Relaxed structures: amorphous Fe60P24Nb16

A learned potential made each cell by melting and quenching, and DFT then relaxed it at 0 K.

A cell of the glass, with its volume free (60 Fe, 16 Nb and 24 P atoms), relaxed in r2SCAN:
100
Lattice="10.8562 0 0 0 10.8562 0 0 0 10.8562" pbc="T T T"
Fe 1.345 9.943 0.114
Fe 10.291 6.625 0.44
Fe 3.081 0.83 0.493
P 9.15 8.827 0.706
Fe 10.074 0.063 0.757
Fe 4.424 2.775 0.896
Fe 6.024 4.769 0.938
Fe 0.908 4.611 1.032
Fe 5.243 10.798 1.079
P 8.73 1.94 1.174
Fe 4.534 6.659 1.301
P 3.148 4.728 1.521
P 5.856 8.635 1.536
Fe 0.35 2.245 1.628
Fe 0.513 8.353 1.668
Fe 7.631 10.72 1.845
Nb 9.008 4.515 1.862
Nb 3.345 9.006 2.09
Nb 6.56 2.321 2.389
Fe 2.165 6.509 2.434
Fe 6.712 6.737 2.423
Fe 2.579 2.698 2.505
Fe 9.025 7.275 2.537
P 0.086 6.066 2.636
Nb 1.236 10.753 2.631
P 3.742 0.656 2.7
Fe 9.572 9.619 2.851
P 6.834 4.652 3.177
Fe 0.406 3.859 3.469
Nb 9.566 1.444 3.575
Fe 5.674 10.444 3.641
Nb 4.366 5.017 3.738
P 7.554 8.799 3.658
Fe 5.267 8.001 3.845
P 3.153 7.399 4.222
Fe 0.915 8.231 4.166
Fe 8.698 3.704 4.314
Fe 1.338 1.642 4.423
Fe 4.16 2.073 4.374
P 7.08 1.252 4.54
Fe 9.823 5.819 4.541
Fe 1.515 5.748 4.81
P 10.604 10.263 4.753
Fe 3.51 10.355 4.847
Fe 9.384 8.135 4.856
P 2.457 3.668 4.969
Nb 7.205 6.53 4.955
Fe 6.467 3.375 5.083
P 5.512 9.077 5.849
Nb 0.004 3.505 6.012
Nb 8.091 10.241 5.951
Fe 8.517 2.141 6.074
Fe 4.514 6.73 6.081
Fe 4.442 3.505 6.323
Fe 2.187 7.596 6.364
Nb 5.351 0.792 6.463
Fe 10.849 0.853 6.462
Fe 8.469 4.853 6.518
Fe 2.53 1.881 6.581
P 6.186 5.035 6.594
Fe 10.68 6.212 6.659
P 2.066 10.388 6.717
P 8.555 7.697 6.864
Nb 10.752 8.998 6.974
Nb 2.319 4.698 7.463
Fe 3.98 9.274 7.504
Nb 6.833 2.739 7.919
P 9.538 1.855 8.029
Nb 6.368 8.09 8.053
Fe 4.809 5.025 8.205
P 7.032 0.001 8.274
Fe 9.589 4.057 8.326
Fe 0.963 2.501 8.405
P 1.076 6.991 8.362
Fe 3.556 7.068 8.45
Fe 1.846 9.044 8.611
Fe 3.893 2.466 8.666
Fe 9.32 6.739 8.707
Fe 8.71 9.346 8.726
Fe 2.511 0.553 8.783
Fe 7.226 5.205 8.88
Fe 10.635 0.04 8.972
Fe 4.958 10.843 9.143
Fe 0.667 5.054 9.474
Fe 8.459 0.945 9.822
P 5.536 3.58 9.859
P 5.317 6.39 9.883
Fe 10.675 8.499 9.877
Fe 3.6 4.926 10.224
P 3.315 9.654 10.177
Fe 10.204 2.856 10.334
P 9.157 5.061 10.274
Fe 4.987 8.454 10.379
P 0.996 1.223 10.515
Fe 6.219 1.485 10.525
Fe 2.19 3.098 10.465
Fe 7.071 9.792 10.459
Fe 7.701 3.426 10.571
Nb 2.219 7.216 10.722
Nb 7.52 7.103 10.852

A cell of the glass, with its volume free (60 Fe, 16 Nb and 24 P atoms), relaxed in r2SCAN:
100
Lattice="10.8887 0 0 0 10.8887 0 0 0 10.8887" pbc="T T T"
P 4.018 4.31 0.064
Nb 10.03 6.207 0.418
Fe 4.205 8.629 0.365
Fe 8.16 2.465 0.455
P 8.982 8.529 0.492
Fe 6.826 9.615 0.52
Fe 9.331 10.862 0.606
Nb 1.628 4.118 0.683
Fe 5.955 1.489 0.946
P 5.842 7.266 0.907
P 4.375 10.71 1.193
P 0.705 10.555 1.335
Nb 6.425 4.846 1.368
P 8.948 4.275 1.559
Fe 4.356 3.086 1.908
Nb 3.64 6.171 1.912
P 1.092 6.389 1.938
Fe 7.731 7.451 2.044
Fe 10.735 8.537 2.046
Fe 2.459 9.092 2.091
P 8.032 1.085 2.263
Nb 2.534 1.152 2.347
P 0.535 2.664 2.338
Nb 5.409 8.92 2.818
Fe 8.08 9.723 2.842
Fe 10.753 4.784 3.018
Fe 5.863 0.519 3.177
Nb 10.51 0.509 3.319
Fe 9.205 2.875 3.385
Fe 5.734 6.555 3.449
Fe 2.549 3.712 3.482
Fe 6.653 2.924 3.604
P 4.883 4.434 3.67
Nb 8.261 5.424 3.727
P 9.413 7.704 3.672
P 3.327 7.977 3.885
Fe 4.229 2.091 4.235
Nb 0.927 7.153 4.302
Fe 1.5 9.737 4.308
Fe 8.082 0.897 4.53
Fe 0.645 2.701 4.63
Fe 7.383 7.888 4.613
Fe 4.026 10.276 4.691
Fe 2.175 1.12 5.039
P 1.212 4.785 5.01
Fe 9.17 9.56 5.132
Nb 3.465 5.771 5.28
Fe 5.15 8.017 5.382
Fe 6.503 10.084 5.411
P 6.189 1.547 5.488
P 9.675 2.073 5.53
Fe 9.957 4.438 5.603
Fe 6.036 5.637 5.624
Fe 0.079 0.174 6.027
Fe 9.727 7.164 5.984
Fe 5.025 3.462 6.061
Fe 2.855 8.159 6.118
Fe 7.769 3.295 6.17
P 8.094 5.632 6.246
Fe 2.51 3.187 6.369
Fe 4.189 1.004 6.626
Fe 0.658 8.622 6.613
P 2.393 10.338 6.551
Fe 0.653 5.735 6.982
Nb 7.322 7.928 7.236
Nb 8.527 0.588 7.25
P 9.546 9.174 7.344
Fe 4.589 9.45 7.282
P 3.818 4.857 7.584
Fe 4.874 6.933 7.565
Nb 10.754 2.745 7.717
Fe 6.208 1.882 7.791
Fe 6.276 4.675 7.923
Fe 2.423 6.731 8.102
P 6.53 10.292 8.062
Fe 2.151 1.105 8.348
Fe 4.08 2.73 8.415
Nb 9.222 5.329 8.359
Fe 1.987 9.364 8.56
Fe 0.016 10.647 8.615
Fe 10.657 7.659 8.72
Fe 8.093 2.949 8.8
Fe 1.94 3.675 8.843
P 3.762 8.207 9.149
P 0.675 5.484 9.396
Fe 5.961 8.47 9.417
Fe 8.484 9.492 9.374
Nb 4.649 0.153 9.553
P 9.532 1.375 9.594
Fe 7.242 0.76 9.865
Fe 5.147 5.986 9.852
P 7.439 4.778 9.98
Fe 5.805 3.057 10.062
Fe 7.66 7.03 10.158
Fe 10.177 3.591 10.263
Fe 0.837 1.553 10.439
Fe 0.146 9.184 10.545
Fe 3.287 2.067 10.685
Nb 1.887 7.381 10.668
Fe 2.347 10.439 10.667

A cell of the glass, with its volume free (60 Fe, 16 Nb and 24 P atoms), relaxed in r2SCAN:
100
Lattice="10.8646 0 0 0 10.8646 0 0 0 10.8646" pbc="T T T"
Fe 10.135 3.024 0.039
Fe 8.274 1.064 0.118
Fe 1.237 7.759 0.095
Fe 7.714 3.459 0.338
Nb 9.562 7.489 0.389
Fe 3.502 7.193 0.561
Nb 0.606 0.196 0.745
P 9.347 5.069 0.682
Fe 7.207 8.249 0.838
P 5.647 6.625 1.051
P 4.297 2.907 1.367
P 9.126 10.049 1.358
Nb 4.039 0.4 1.486
Fe 4.855 8.822 1.531
Fe 3.073 4.69 1.647
Fe 6.912 10.373 1.695
Fe 6.417 1.855 1.827
Fe 5.992 4.311 1.854
P 0.258 2.515 1.964
Fe 2.394 9.048 2.074
Fe 7.643 6.103 2.245
P 0.306 8.101 2.238
Fe 9.17 1.309 2.36
Fe 2.398 2.25 2.363
Fe 2.028 6.689 2.574
Fe 10.27 6.114 2.809
Nb 9.127 3.81 2.911
Fe 4.514 6.142 2.895
Fe 8.841 8.316 2.919
Fe 10.761 10.16 3.147
P 2.113 0.141 3.156
Nb 1.295 4.358 3.432
P 5.762 0.255 3.56
Fe 4.277 3.726 3.615
Fe 8.053 10.546 3.74
Nb 6.15 8.203 3.791
P 3.514 7.884 3.876
P 6.259 5.192 4.033
Fe 3.968 10.004 4.166
Nb 6.648 2.661 4.282
Nb 0.454 1.613 4.469
Fe 8.267 6.235 4.58
Fe 8.849 1.666 4.839
P 2.745 2.654 4.835
Fe 10.448 7.753 4.803
Fe 1.713 6.647 4.943
Fe 10.394 5.19 5.142
P 8.184 8.471 5.249
Fe 4.664 1.506 5.337
Fe 4.681 6.24 5.296
Fe 1.637 9.87 5.254
Fe 9.848 10.046 5.299
P 8.618 3.92 5.57
Nb 6.603 10.434 5.998
Fe 1.517 4.087 6.057
Fe 3.448 8.17 6.242
Fe 6.737 4.995 6.325
P 3.911 10.565 6.409
Nb 4.391 3.822 6.474
Fe 10.325 2.876 6.623
Fe 6.556 7.606 6.718
P 9.162 0.737 6.777
P 2.712 5.924 6.785
Fe 7.354 2.442 6.87
Fe 8.944 6.627 6.897
Fe 0.691 8.149 6.934
Fe 0.44 10.839 7.074
Nb 2.337 1.733 7.187
Fe 0.345 5.687 7.406
Fe 9.131 9.173 7.46
Fe 5.397 1.312 7.792
Fe 4.662 6.389 7.76
Fe 2.378 9.753 7.851
Fe 4.653 9.238 8.15
P 6.877 9.275 8.347
Fe 7.757 0.383 8.402
P 0.464 3.565 8.521
Fe 6.105 3.823 8.476
Fe 2.483 4.578 8.541
P 6.74 5.938 8.466
Nb 8.885 4.499 8.623
P 3.986 2.917 8.824
P 10.351 7.215 8.834
Fe 2.667 7.269 8.895
Nb 10.134 1.388 8.978
Fe 8.092 7.562 9.069
P 7.57 2.349 9.234
P 1.525 0.383 9.319
Fe 0.36 9.287 9.263
Fe 3.679 0.777 9.603
Fe 5.456 7.704 9.789
Fe 0.217 5.309 9.995
Fe 8.81 9.732 9.97
Nb 4.664 4.976 10.241
Nb 5.912 10.487 10.279
Fe 3.211 9.41 10.366
Fe 5.507 2.246 10.47
Nb 1.999 2.853 10.62
P 2.248 5.544 10.663
Fe 7.309 5.811 10.663

A cell of the glass, with its volume free (60 Fe, 16 Nb and 24 P atoms), relaxed in r2SCAN:
100
Lattice="10.8646 0 0 0 10.8646 0 0 0 10.8646" pbc="T T T"
P 1.986 2.551 0.022
Fe 9.719 8.848 0.201
Fe 5.119 9.259 0.163
Fe 0.709 6.748 0.277
P 7.396 9.632 0.316
Nb 0.448 0.68 0.494
P 5.397 4.026 0.541
Fe 7.711 3.605 0.587
Fe 9.327 6.06 0.694
P 1.218 8.955 0.762
P 4.46 0.421 0.855
Fe 5.058 6.299 1.035
Fe 8.844 0.189 1.258
P 9.569 2.401 1.341
Nb 2.929 4.582 1.274
P 7.284 6.175 1.542
Fe 2.818 1.612 1.828
Fe 2.964 9.867 1.896
Fe 5.254 2.208 1.984
P 4.403 8.155 2.04
Fe 2.258 7.305 2.176
Fe 0.772 2.992 2.349
Nb 8.461 8.21 2.321
Fe 0.419 5.477 2.428
Fe 10.747 9.813 2.434
Nb 6.234 10.376 2.503
Fe 7.581 2.024 2.602
Nb 8.958 4.557 2.781
P 1.409 0.429 3.037
Nb 6.083 4.457 2.967
Fe 6.167 7.39 3.221
P 0.18 7.445 3.338
P 8.706 10.519 3.475
Fe 9.785 1.905 3.724
P 1.938 4.36 3.729
Fe 3.82 3.196 3.79
Fe 3.75 0.588 3.862
Nb 3.934 6.064 3.938
Fe 1.806 9.045 3.933
Fe 4.382 9.015 4.217
Fe 5.796 2.114 4.439
Fe 9.793 8.833 4.376
Fe 1.752 2.062 4.476
Fe 9.802 6.156 4.692
Fe 1.558 6.309 4.719
Fe 0.023 0.136 4.948
Fe 7.847 1.04 4.93
Fe 7.283 6.143 4.907
Fe 7.1 8.953 4.86
P 5.679 10.77 4.95
Fe 7.846 3.637 5.061
Nb 10.712 3.841 5.227
Fe 5.162 4.387 5.571
P 3.033 7.991 5.693
Fe 2.325 10.542 5.783
Fe 5.305 7.248 5.87
P 8.79 7.672 5.937
Fe 2.548 3.962 6.076
Fe 3.83 1.8 6.208
Nb 0.507 8.164 6.286
Fe 9.003 9.956 6.356
P 0.841 5.574 6.708
Fe 1.192 1.894 6.785
Fe 6.479 2.585 6.829
Fe 4.521 9.96 6.755
Fe 6.834 0.025 6.888
Nb 9.282 1.636 7.006
Fe 7.107 8.171 7.237
Fe 9.396 5.978 7.341
Fe 0.303 10.517 7.252
P 8.476 3.914 7.391
Nb 3.332 6.1 7.464
P 4.572 3.64 7.727
Nb 6.441 5.458 7.687
Fe 2.592 8.771 7.795
Fe 10.852 3.764 8.035
Fe 9.412 8.436 8.166
Fe 2.531 0.528 8.27
Fe 5.062 8.116 8.295
Fe 4.923 1.203 8.461
Fe 0.917 6.822 8.524
Fe 2.453 3.163 8.553
P 7.345 1.31 8.659
P 0.166 1.221 8.882
Fe 6.378 10.014 9.03
P 3.96 9.898 9.203
Nb 0.749 9.312 9.301
Fe 8.992 10.522 9.259
Fe 6.398 3.228 9.436
Fe 8.592 4.781 9.493
P 9.872 6.8 9.588
Fe 4.201 4.71 9.66
P 5.303 6.507 9.678
P 2.058 5.319 9.754
Fe 9.114 2.236 9.851
Nb 7.499 7.512 9.979
Nb 3.111 7.595 10.325
Fe 4.154 2.316 10.465
Nb 0.055 4.065 10.815
Fe 6.617 1.039 10.861
